Relaxed structures: amorphous Co38B25Ta19Ni18

A learned potential made each cell by melting and quenching, and DFT then relaxed it at 0 K.

A cell of the glass, with its volume free (25 B, 38 Co, 18 Ni and 19 Ta atoms), relaxed in r2SCAN:
100
Lattice="10.2256 0 0 0 10.2256 0 0 0 10.2256" pbc="T T T"
B 6.457 5.51 0.034
Ta 8.697 9.97 0.183
Co 6.194 3.573 0.771
Ta 3.677 3.659 0.788
Co 1.039 4.625 0.926
B 7.739 4.838 0.925
Ta 7.723 7.213 0.927
Ta 9.169 2.904 1.038
Ni 6.361 9.603 1.023
Co 0.821 9.51 1.137
Co 3.669 9.58 1.114
Co 4.836 1.443 1.269
Ni 0.198 7.101 1.314
Ta 1.876 1.585 1.49
Co 5.099 5.754 1.508
Co 9.24 5.202 2.207
Ta 2.776 7.367 2.155
Ni 5.284 7.954 2.272
Co 7.181 1.552 2.446
B 5.542 2.805 2.524
Co 8.591 9.151 2.544
B 5.193 10.072 2.584
Co 9.954 1.015 2.708
Co 2.92 5.108 2.719
B 2.269 9.675 2.666
B 3.605 0.604 2.803
B 4.795 4.367 2.92
Ni 7.015 4.437 2.867
B 9.245 7.221 2.98
Co 3.568 2.645 3.134
Co 0.593 8.737 3.34
Ta 1.002 3.616 3.379
Co 7.196 6.921 3.407
Co 0.844 6.331 3.548
Co 6.578 9.334 3.815
Co 3.921 9.048 3.89
Co 1.874 0.879 4.043
Co 8.792 2.937 3.978
Ta 4.792 6.417 4.342
Co 8.412 0.538 4.393
B 3.695 4.238 4.36
Co 5.583 3.387 4.488
Ta 8.93 5.429 4.642
Ta 4.794 1.09 4.8
B 7.07 2.091 4.929
Co 8.721 8.159 4.861
B 0.299 1.889 4.959
Co 2.147 7.816 4.995
Co 2.27 5.275 5.196
Ni 2.512 2.774 5.382
Ta 0.371 9.762 5.6
B 6.91 0.511 5.783
B 3.972 8.141 5.778
Ni 7.291 3.991 5.943
Co 7.111 6.524 5.868
Ni 0.261 3.822 5.965
Co 0.372 6.798 6.039
Co 5.924 8.919 5.994
Ni 2.925 9.998 5.983
B 8.324 9.795 6.173
Ta 8.78 1.956 6.563
Ta 4.524 4.117 6.597
B 2.055 4.187 6.828
Co 6.136 1.983 6.921
Ni 5.082 6.762 7.034
Co 3.876 1.651 7.225
B 6.437 5.277 7.241
Ni 8.901 5.316 7.329
Ta 1.356 1.86 7.46
Ta 2.679 6.397 7.545
Ta 8.61 7.968 7.489
Co 1.453 8.626 7.577
Ni 3.961 8.691 7.687
B 2.783 0.028 7.939
Co 7.371 0.034 7.924
B 6.055 8.401 7.969
Ni 9.779 10.198 7.98
B 0.231 6.599 8.064
Ni 2.98 3.63 8.544
Co 0.991 4.78 8.548
Co 9.689 3.219 8.599
Ni 6.96 6.564 8.625
Ta 7.317 3.711 8.719
B 8.653 1.569 8.97
Co 4.988 5.058 8.977
Ta 5.205 0.194 9.069
Co 5.043 2.63 9.053
B 1.251 9.838 9.218
Ni 10.119 8.105 9.427
B 6.98 8.666 9.383
B 3.155 9.459 9.429
Co 2.89 1.353 9.537
B 0.996 6.365 9.744
Co 0.346 1.315 9.803
B 1.354 3.054 9.82
Co 9.245 5.568 9.821
Ta 4.828 7.566 9.917
Ni 7.005 1.541 10.127
Ni 2.931 5.771 10.064
Ni 2.163 7.981 10.052

A cell of the glass, with its volume free (25 B, 38 Co, 18 Ni and 19 Ta atoms), relaxed in r2SCAN:
100
Lattice="10.2238 0 0 0 10.2238 0 0 0 10.2238" pbc="T T T"
Ta 3.12 0.912 0.033
Co 0.949 2.341 0.074
Co 3.312 8.577 0.073
B 4.987 9.635 0.054
Ni 1.023 9.691 0.136
Co 3.864 6.107 0.252
Co 10.037 4.935 0.627
Co 9.102 8.624 0.552
Co 5.742 1.414 0.65
B 6.169 3.477 0.898
Ta 3.804 3.641 0.873
Co 5.529 7.932 1.011
B 9.981 0.696 1.133
B 1.418 3.948 1.073
Ni 7.522 6.707 1.226
Co 8.031 0.507 1.398
B 6.137 9.865 1.417
B 3.781 7.474 1.739
Co 9.499 2.548 1.838
Ni 7.789 4.44 1.794
B 7.442 2.426 1.992
Co 2.016 8.416 2.04
Co 1.56 0.873 2.061
Co 4.158 9.733 2.079
Ta 9.914 6.892 2.227
Ta 2.301 5.757 2.33
Ta 5.349 5.776 2.523
Co 10.114 9.365 2.587
Co 3.847 1.687 2.664
Co 1.934 3.194 2.787
Co 5.738 3.352 2.844
Ni 10.063 4.544 2.939
Ta 7.346 8.606 2.855
Ni 6.316 0.952 3.028
B 3.805 3.935 3.416
Co 4.209 7.987 3.647
Ta 9.046 0.954 3.767
B 1.193 1.698 3.83
Ni 8.014 3.236 3.939
B 1.01 7.992 3.938
Ta 7.998 5.692 4.164
Ta 2.287 9.85 4.189
B 4.711 2.493 4.281
B 2.346 4.38 4.38
Co 9.234 7.835 4.401
Co 1.049 6.027 4.552
Co 3.614 5.842 4.686
B 0.169 9.412 4.82
Co 2.806 2.29 4.888
B 2.505 7.528 4.943
B 5.781 8.576 4.923
Co 5.878 6.701 4.956
Co 7.173 9.984 5.003
Ta 4.8 0.358 5.067
Ta 0.258 3.501 5.062
B 7.435 7.996 5.167
Ni 6.479 2.085 5.323
Ta 5.468 4.288 5.546
Co 0.624 1.102 5.728
Co 8.65 2.009 6.098
Co 4.098 8.304 6.127
Co 0.783 7.895 6.159
Co 9.009 9.512 6.208
Co 8.392 4.448 6.331
Ni 2.625 4.167 6.415
Ni 2.833 0.403 6.646
B 4.556 6.259 6.551
Ni 0.524 5.295 6.734
B 1.976 2.298 6.761
Co 4.404 2.437 6.785
Ta 8.726 6.925 6.803
Ni 2.614 6.514 6.95
B 0.737 9.74 6.852
Ni 6.595 8.458 6.992
Co 6.438 5.753 7.29
Ni 7.371 0.631 7.452
B 9.552 0.696 7.46
Co 6.869 3.063 7.523
Ta 10.019 3.044 7.998
B 0.734 6.9 8.015
Ta 4.902 0.283 8.145
Ni 4.241 4.875 8.168
Ta 2.293 8.654 8.176
Ni 1.185 0.884 8.296
B 7.755 4.68 8.398
Co 9.883 8.76 8.443
Ni 2.754 2.762 8.544
Co 9.569 5.493 8.675
Ta 4.979 7.394 8.675
Co 7.599 7.08 9.027
B 6.837 1.558 9.095
Co 5.196 2.859 9.085
Ta 1.866 5.019 9.2
Ni 9.142 0.954 9.45
Ta 7.157 9.408 9.536
Ni 7.818 3.087 9.91
Co 6.096 5.115 9.903
B 8.147 5.264 10.082
B 9.235 6.745 10.203
Co 1.058 7.208 10.17

A cell of the glass, with its volume free (25 B, 38 Co, 18 Ni and 19 Ta atoms), relaxed in r2SCAN:
100
Lattice="10.2372 0 0 0 10.2372 0 0 0 10.2372" pbc="T T T"
Co 9.98 0.487 0.097
B 6.036 9.643 0.084
Co 0.742 2.618 0.331
Ni 3.461 2.757 0.304
Co 1.913 4.747 0.504
B 3.943 4.891 0.507
Co 5.779 3.857 0.585
Co 7.927 5.055 0.879
B 3.053 9.117 0.917
Ni 7.026 7.321 0.979
Co 2.222 0.748 1.162
Co 0.107 6.34 1.383
Ta 2.797 6.935 1.525
Ni 4.982 8.58 1.465
B 6.955 9.269 1.52
Ta 5.732 1.109 1.696
B 9.568 1.77 1.702
B 1.898 3.335 1.842
Ta 9.314 8.411 1.756
B 1.571 8.981 1.775
Co 8.234 0.431 2.12
Co 5.332 5.834 2.099
Co 7.511 2.831 2.229
Ta 9.828 4.038 2.163
B 0.95 1.996 2.422
Co 3.543 4.382 2.391
Ni 0.435 0.087 2.644
B 5.51 3.507 2.557
Ni 3.274 9.525 2.946
Ta 3.429 2.028 3.024
Ni 1.488 5.376 3.093
Ta 7.671 5.89 3.205
Ni 7.38 8.563 3.299
B 10.007 6.289 3.41
Co 1.123 7.909 3.429
B 5.223 9.276 3.529
Co 9.474 1.95 3.846
B 5.688 2.358 3.813
Co 5.479 7.323 3.89
Co 1.467 3.154 3.976
Ni 3.35 6.392 4.027
Ni 7.115 0.962 4.19
Co 7.424 3.467 4.342
Co 4.646 0.629 4.543
B 2.831 4.483 4.583
Co 9.628 4.539 4.599
Ta 5.174 4.646 4.594
Ta 9.17 9.776 4.707
Ta 1.812 0.453 4.796
Ni 9.086 7.25 4.972
B 7.016 7.253 5.17
Ni 6.337 9.121 5.331
Ta 3.667 8.434 5.424
Ta 1.18 6.171 5.529
Co 3.238 2.576 5.665
Ni 0.912 8.629 5.739
B 1.722 3.923 5.865
Co 0.668 2.195 6.028
Co 8.661 2.643 6.094
Ta 7.576 5.13 6.15
Ta 5.827 2.107 6.204
B 3.723 0.673 6.367
Co 3.496 5.048 6.48
Ni 7.759 0.435 6.593
Ni 5.538 6.93 6.637
Co 0.008 4.286 6.955
B 5.463 4.808 7.037
B 2.212 1.346 7.072
Co 0.047 0.143 7.211
Co 5.151 9.752 7.225
Ta 7.883 8.325 7.341
Co 9.139 6.273 7.508
Co 2.708 6.932 7.487
Ni 2.515 9.545 7.497
B 7.841 1.991 7.825
B 0.898 5.942 7.817
Ni 0.418 8.008 7.847
Co 4.094 2.079 8.009
B 8.439 3.722 7.965
Ta 2.039 3.65 8.241
Co 9.893 2.274 8.337
Co 6.399 3.321 8.267
B 8.644 0.526 8.572
Co 6.453 0.81 8.825
Ni 4.407 4.464 8.761
Ta 6.988 5.682 8.892
B 9.661 9.283 8.936
Co 1.726 1.171 8.997
Ni 5.984 8.259 8.968
Co 3.546 8.031 9.359
Ta 9.867 4.846 9.527
B 3.122 5.887 9.464
Ta 4.01 0.229 9.602
Co 1.343 6.747 9.559
B 5.328 2.315 9.673
Co 8.975 7.311 9.672
Co 1.384 9.08 9.883
Co 7.951 9.478 10.016
Ta 8.092 2.497 10.14
Co 4.996 6.445 10.145
